Relaxed crystal structures

CaSn(CO3)2 (P63/mmc), relaxed in r2SCAN:
{"group": "P6_3/mmc", "cell": {"a": 5.127, "c": 11.883}, "sites": [["Ca", "2a", 0, 0, 0], ["Sn", "2c", "1/3", "2/3", 0.25], ["C", "4f", "1/3", "2/3", 0.6276], ["O", "12k", 0.1891, 0.3782, 0.6298]]}

CaSn(CO3)2 (R-3), relaxed in r2SCAN:
{"group": "R-3", "cell": {"a": 5.107, "c": 17.47}, "sites": [["Ca", "3a", 0, 0, 0], ["Sn", "3b", 0, 0, 0.5], ["C", "6c", 0, 0, 0.2528], ["O", "18f", 0.0254, 0.2637, 0.7475]]}

CaSn(CO3)2 (P21), relaxed in r2SCAN:
{"group": "P2_1", "cell": {"a": 5.987, "b": 5.173, "c": 8.155, "beta": 87.9}, "sites": [["Sn", "2a", 0.753, 0.3, 0.4166], ["Ca", "2a", 0.2633, 0.2307, 0.0867], ["C", "2a", 0.9219, 0.2689, 0.7644], ["O", "2a", 0.9586, 0.3347, 0.9111], ["O", "2a", 0.8686, 0.4506, 0.6621], ["O", "2a", 0.9274, 0.0306, 0.7173], ["C", "2a", 0.4304, 0.2249, 0.7558], ["O", "2a", 0.4032, 0.2045, 0.5978], ["O", "2a", 0.4467, 0.4416, 0.8258], ["O", "2a", 0.4287, 0.0145, 0.8407]]}

CaSn(CO3)2 (P21), relaxed in r2SCAN:
{"group": "P2_1", "cell": {"a": 7.821, "b": 5.244, "c": 6.527, "beta": 106.43}, "sites": [["Sn", "2a", 0.1287, 0.338, 0.249], ["Ca", "2a", 0.6236, 0.2789, 0.2061], ["C", "2a", 0.098, 0.2738, 0.7719], ["O", "2a", -0.0028, 0.2325, 0.9016], ["O", "2a", 0.1369, 0.4983, 0.7336], ["O", "2a", 0.1446, 0.0755, 0.6884], ["C", "2a", 0.6243, 0.2756, 0.7501], ["O", "2a", 0.6513, 0.2803, 0.5692], ["O", "2a", 0.6013, 0.4775, 0.8521], ["O", "2a", 0.6259, 0.0579, 0.8504]]}

CaSn(CO3)2 (P21), relaxed in r2SCAN:
{"group": "P2_1", "cell": {"a": 5.008, "b": 5.973, "c": 8.501, "beta": 92.44}, "sites": [["Ca", "2a", 0.0051, 0, 0.1727], ["Sn", "2a", 0.4685, 0.0217, 0.6669], ["C", "2a", 0.0455, 0.8334, 0.4891], ["C", "2a", 0.4893, 0.6965, 0.9969], ["O", "2a", 0.0724, 0.8135, 0.6403], ["O", "2a", 0.1762, 0.3036, 0.5884], ["O", "2a", 0.2411, 0.7104, 0.0293], ["O", "2a", 0.2483, 0.8984, 0.4129], ["O", "2a", 0.3261, 0.1977, 0.8906], ["O", "2a", 0.4417, 0.1756, 0.1452]]}

CaSn(CO3)2 (Cmmm), relaxed in r2SCAN:
{"group": "Cmmm", "cell": {"a": 22.897, "b": 7.322, "c": 6.039}, "sites": [["Sn", "4k", 0, 0, 0.2557], ["Sn", "2b", 0.5, 0, 0], ["Sn", "2c", 0.5, 0, 0.5], ["O", "4i", 0, 0.1803, 0], ["O", "4j", 0, 0.1884, 0.5], ["O", "8o", 0.4413, 0, 0.2543], ["Ca", "4g", 0.1672, 0, 0], ["Ca", "4h", 0.3545, 0, 0.5], ["C", "4h", 0.1241, 0, 0.5], ["C", "4h", 0.1945, 0, 0.5], ["O", "8o", 0.0986, 0, 0.3138], ["O", "8o", 0.2192, 0, 0.3173], ["C", "8p", 0.1661, 0.3951, 0], ["O", "16r", 0.1663, 0.3141, 0.1831]]}

CaSn(CO3)2 (P21/c), relaxed in r2SCAN:
{"group": "P2_1/c", "cell": {"a": 15.689, "b": 4.522, "c": 11.473, "beta": 136.61}, "sites": [["Sn", "4e", 0.1341, 0.6129, 0.2773], ["C", "4e", 0.1765, 0.0944, 0.4941], ["O", "4e", 0.2203, 0.2332, 0.6219], ["O", "4e", 0.0995, 0.2121, 0.3416], ["O", "4e", 0.2031, 0.8165, 0.5046], ["Ca", "4e", 0.3906, 0.5299, 0.7589], ["C", "4e", 0.4186, 0.593, 0.5447], ["O", "4e", 0.3235, 0.4432, 0.4864], ["O", "4e", 0.5252, 0.524, 0.693], ["O", "4e", 0.4076, 0.8139, 0.466]]}

CaSn(CO3)2 (P21/c), relaxed in r2SCAN:
{"group": "P2_1/c", "cell": {"a": 13.964, "b": 5.01, "c": 7.98, "beta": 115.06}, "sites": [["Sn", "4e", 0.1258, 0.7132, 0.1697], ["C", "4e", 0.1663, 0.2431, 0.4402], ["O", "4e", 0.2223, 0.1195, 0.5926], ["O", "4e", 0.1034, 0.1199, 0.2972], ["O", "4e", 0.1761, 0.5011, 0.4397], ["Ca", "4e", 0.3907, 0.2704, 0.7722], ["C", "4e", 0.3733, 0.7674, 0.4782], ["O", "4e", 0.3947, 0.5201, 0.5133], ["O", "4e", 0.432, 0.9461, 0.5926], ["O", "4e", 0.2995, 0.849, 0.324]]}

CaSn(CO3)2 (P21/c), relaxed in r2SCAN:
{"group": "P2_1/c", "cell": {"a": 25.175, "b": 4.968, "c": 8.132, "beta": 88.94}, "sites": [["Sn", "4e", 0.196, 0.7149, 0.3288], ["C", "4e", 0.2163, 0.2457, 0.5656], ["O", "4e", 0.244, 0.1222, 0.6739], ["O", "4e", 0.1852, 0.121, 0.4709], ["O", "4e", 0.2205, 0.5062, 0.5581], ["Sn", "4e", 0.0695, 0.2625, 0.169], ["C", "4e", 0.0477, 0.7457, 0.9399], ["O", "4e", 0.014, 0.8689, 0.8491], ["O", "4e", 0.0797, 0.8763, 0.0302], ["O", "4e", 0.0503, 0.4865, 0.9332], ["Ca", "4e", 0.3288, 0.2673, 0.7227], ["C", "4e", 0.3197, 0.7616, 0.4451], ["O", "4e", 0.3298, 0.5112, 0.4641], ["O", "4e", 0.3488, 0.9387, 0.5163], ["O", "4e", 0.2837, 0.8453, 0.346], ["Ca", "4e", 0.4372, 0.7627, 0.5155], ["C", "4e", 0.441, 0.2515, 0.3113], ["O", "4e", 0.4194, 1.047, 0.2409], ["O", "4e", 0.4713, 0.2134, 0.4342], ["O", "4e", 0.4293, 0.4916, 0.2676]]}

CaSn(CO3)2 (Pbca), relaxed in r2SCAN:
{"group": "Pbca", "cell": {"a": 25.562, "b": 5.008, "c": 7.982}, "sites": [["Sn", "8c", 0.8149, 0.7135, 0.4454], ["C", "8c", 0.8348, 0.2431, 0.6879], ["O", "8c", 0.8627, 0.1213, 0.799], ["O", "8c", 0.8038, 0.1175, 0.5923], ["O", "8c", 0.8393, 0.5012, 0.6792], ["Ca", "8c", 0.946, 0.2703, 0.8536], ["C", "8c", 0.9373, 0.7676, 0.572], ["O", "8c", 0.9478, 0.5203, 0.5917], ["O", "8c", 0.9663, 0.9466, 0.6428], ["O", "8c", 0.9008, 0.8489, 0.4723]]}

CaSn(CO3)2 (P21212), relaxed in r2SCAN:
{"group": "P2_12_12", "cell": {"a": 5.96, "b": 7.276, "c": 6.956}, "sites": [["Ca", "2a", 0, 0, 0.0273], ["Sn", "2b", 0, 0.5, 0.4854], ["C", "4c", 0.1976, 0.6972, 0.2125], ["O", "4c", 0.2499, 0.5294, 0.2607], ["O", "4c", 0.0508, 0.7817, 0.3156], ["O", "4c", 0.288, 0.7701, 0.0665]]}

CaSn(CO3)2 (P-1), relaxed in r2SCAN:
{"group": "P-1", "cell": {"a": 5.083, "b": 7.96, "c": 12.959, "alpha": 93.39, "beta": 90.79, "gamma": 90.57}, "sites": [["Ca", "2i", 0.2283, 0.0962, 0.1136], ["Ca", "2i", 0.7621, 0.6, 0.1066], ["Sn", "2i", 0.2632, 0.4395, 0.3347], ["Sn", "2i", 0.7396, 0.9343, 0.375], ["C", "2i", 0.7408, 0.2414, 0.0333], ["O", "2i", 0.7486, 0.0818, 0.0382], ["O", "2i", 0.5195, 0.3197, 0.0362], ["O", "2i", 0.9569, 0.3277, 0.0316], ["C", "2i", 0.2437, 0.7442, 0.1909], ["O", "2i", 0.2002, 0.5813, 0.1967], ["O", "2i", 0.4765, 0.8028, 0.1894], ["O", "2i", 0.0435, 0.8377, 0.1804], ["C", "2i", 0.7235, 0.305, 0.2538], ["O", "2i", 0.6976, 0.4653, 0.2741], ["O", "2i", 0.5103, 0.2156, 0.249], ["O", "2i", 0.9523, 0.2426, 0.2427], ["C", "2i", 0.2414, 0.8169, 0.4289], ["O", "2i", 0.2507, 0.9783, 0.4466], ["O", "2i", 0.4574, 0.7354, 0.4166], ["O", "2i", 0.0203, 0.7391, 0.4191]]}

CaSn(CO3)2 (P21/c), relaxed in r2SCAN:
{"group": "P2_1/c", "cell": {"a": 11.893, "b": 4.914, "c": 8.406, "beta": 86.9}, "sites": [["Sn", "4e", 0.1323, 0.6779, 0.9478], ["C", "4e", 0.1626, 0.2692, 0.6658], ["O", "4e", 0.2038, 0.2119, 0.5226], ["O", "4e", 0.0952, 0.1105, 0.7381], ["O", "4e", 0.1968, 0.4977, 0.7249], ["Ca", "4e", 0.3864, 0.2438, 0.3697], ["C", "4e", 0.3829, 0.7586, 0.0674], ["O", "4e", 0.4097, 0.5243, 0.1193], ["O", "4e", 0.4246, 0.9748, 0.1234], ["O", "4e", 0.3218, 0.7745, -0.0576]]}

CaSn(CO3)2 (Pc), relaxed in r2SCAN:
{"group": "Pc", "cell": {"a": 7.134, "b": 4.655, "c": 8.812, "beta": 115.78}, "sites": [["Sn", "2a", 0.27, 0.5298, 0.22], ["C", "2a", 0.277, -0.0136, 0.4872], ["O", "2a", 0.3884, 0.1036, 0.6339], ["O", "2a", 0.1056, 0.0863, 0.3856], ["O", "2a", 0.3626, 0.7596, 0.4588], ["Ca", "2a", 0.7465, -0.0473, 0.7282], ["C", "2a", 0.7196, 0.5357, 0.4897], ["O", "2a", 0.5916, 0.3872, 0.3567], ["O", "2a", 0.7846, 0.4234, 0.6352], ["O", "2a", 0.7712, 0.7905, 0.4714]]}

CaSn(CO3)2 (P-1), relaxed in r2SCAN:
{"group": "P-1", "cell": {"a": 6.948, "b": 5.145, "c": 7.984, "alpha": 88.69, "beta": 112.06, "gamma": 86.58}, "sites": [["Sn", "2i", 0.244, 0.7248, 0.2037], ["Ca", "2i", 0.2459, 0.817, 0.6996], ["C", "2i", 0.2802, 0.2861, 0.5193], ["O", "2i", 0.2791, 0.5305, 0.4822], ["O", "2i", 0.4412, 0.1664, 0.6467], ["O", "2i", 0.1273, 0.1507, 0.4424], ["C", "2i", 0.2865, 0.2926, -0.0128], ["O", "2i", 0.2796, 0.0539, -0.0487], ["O", "2i", 0.3857, 0.3531, 0.1573], ["O", "2i", 0.1974, 0.4768, 0.8697]]}

CaSn(CO3)2 (P-1), relaxed in r2SCAN+rVV10:
{"group": "P-1", "cell": {"a": 6.792, "b": 5.114, "c": 7.911, "alpha": 88.82, "beta": 110.52, "gamma": 85.44}, "sites": [["Sn", "2i", 0.2368, 0.7353, 0.2055], ["Ca", "2i", 0.2449, 0.8181, 0.7019], ["C", "2i", 0.2822, 0.2843, 0.5198], ["O", "2i", 0.2779, 0.5308, 0.4832], ["O", "2i", 0.4434, 0.1635, 0.6478], ["O", "2i", 0.1308, 0.1476, 0.4413], ["C", "2i", 0.2837, 0.2973, -0.0115], ["O", "2i", 0.2796, 0.0564, -0.0456], ["O", "2i", 0.3874, 0.3609, 0.1556], ["O", "2i", 0.1858, 0.4811, 0.871]]}

CaSn(CO3)2 (P21/c), relaxed in r2SCAN+rVV10:
{"group": "P2_1/c", "cell": {"a": 13.729, "b": 4.998, "c": 7.899, "beta": 115.22}, "sites": [["Sn", "4e", 0.1201, 0.7134, 0.1606], ["C", "4e", 0.1627, 0.2443, 0.435], ["O", "4e", 0.2195, 0.1193, 0.5887], ["O", "4e", 0.0982, 0.1215, 0.2899], ["O", "4e", 0.1728, 0.5027, 0.4349], ["Ca", "4e", 0.3904, 0.2703, 0.7745], ["C", "4e", 0.3716, 0.7699, 0.4763], ["O", "4e", 0.3946, 0.5233, 0.5151], ["O", "4e", 0.4306, 0.9522, 0.5903], ["O", "4e", 0.2966, 0.8481, 0.3191]]}

CaSn(CO3)2 (P21), relaxed in r2SCAN+rVV10:
{"group": "P2_1", "cell": {"a": 6.827, "b": 4.906, "c": 8.45, "beta": 113.77}, "sites": [["Sn", "2a", 0.2266, 0.825, 0.9578], ["Ca", "2a", 0.2355, 0.8426, 0.4761], ["C", "2a", 0.2341, 0.3033, 0.2862], ["O", "2a", 0.2062, 0.5547, 0.2467], ["O", "2a", 0.4121, 0.1978, 0.3846], ["O", "2a", 0.0694, 0.1381, 0.2281], ["C", "2a", 0.2546, 0.311, 0.7372], ["O", "2a", 0.2715, 0.0457, 0.7411], ["O", "2a", 0.3371, 0.4405, 0.8826], ["O", "2a", 0.1581, 0.4272, 0.5924]]}

CaSn(CO3)2 (P21/c), relaxed in r2SCAN:
{"group": "P2_1/c", "cell": {"a": 6.892, "b": 9.699, "c": 8.881, "beta": 113.59}, "sites": [["Ca", "4e", 0.2437, 0.0897, 0.4802], ["Sn", "4e", 0.2704, 0.6207, 0.5521], ["C", "4e", 0.0062, 0.6197, 0.7464], ["C", "4e", 0.4897, 0.1502, 0.2408], ["O", "4e", 0.0477, 0.0816, 0.6389], ["O", "4e", 0.0581, 0.2263, 0.84], ["O", "4e", 0.1444, 0.5381, 0.7214], ["O", "4e", 0.4396, 0.0747, 0.1121], ["O", "4e", 0.4655, 0.601, 0.1163], ["O", "4e", 0.4991, 0.2171, 0.7213]]}

CaPb(CO3)2 (P21/c), relaxed in r2SCAN:
{"group": "P2_1/c", "cell": {"a": 6.618, "b": 9.983, "c": 8.845, "beta": 115.75}, "sites": [["Ca", "4e", 0.2421, 0.0891, 0.4781], ["Pb", "4e", 0.2524, 0.6326, 0.5191], ["C", "4e", 0.0088, 0.6228, 0.7459], ["C", "4e", 0.4892, 0.1495, 0.234], ["O", "4e", 0.0271, 0.0981, 0.626], ["O", "4e", 0.024, 0.2366, 0.825], ["O", "4e", 0.0941, 0.5256, 0.693], ["O", "4e", 0.4583, 0.0717, 0.1109], ["O", "4e", 0.4711, 0.6037, 0.1195], ["O", "4e", 0.4893, 0.2226, 0.7111]]}

CaPb(CO3)2 (P-1), relaxed in r2SCAN:
{"group": "P-1", "cell": {"a": 6.537, "b": 5.158, "c": 8.252, "alpha": 89.92, "beta": 107.7, "gamma": 88.61}, "sites": [["Pb", "2i", 0.2322, 0.7495, 0.2202], ["Ca", "2i", 0.2477, 0.7781, 0.7265], ["C", "2i", 0.254, 0.2699, 0.5043], ["O", "2i", 0.2548, 0.5195, 0.4945], ["O", "2i", 0.3838, 0.1505, 0.6338], ["O", "2i", 0.122, 0.139, 0.3884], ["C", "2i", 0.2607, 0.2814, -0.0067], ["O", "2i", 0.2263, 0.0448, -0.0513], ["O", "2i", 0.392, 0.3356, 0.1403], ["O", "2i", 0.1566, 0.4665, 0.8956]]}

CaSn(CO3)2 (P21/c), relaxed in r2SCAN+rVV10:
{"group": "P2_1/c", "cell": {"a": 6.788, "b": 9.725, "c": 8.764, "beta": 114.27}, "sites": [["Ca", "4e", 0.2435, 0.0892, 0.4793], ["Sn", "4e", 0.2678, 0.6226, 0.5449], ["C", "4e", 0.0057, 0.6186, 0.7425], ["C", "4e", 0.4901, 0.1504, 0.2385], ["O", "4e", 0.0513, 0.0807, 0.6429], ["O", "4e", 0.0511, 0.2281, 0.8407], ["O", "4e", 0.1391, 0.534, 0.7135], ["O", "4e", 0.4394, 0.0748, 0.1079], ["O", "4e", 0.4646, 0.6014, 0.1161], ["O", "4e", 0.5004, 0.2174, 0.7192]]}
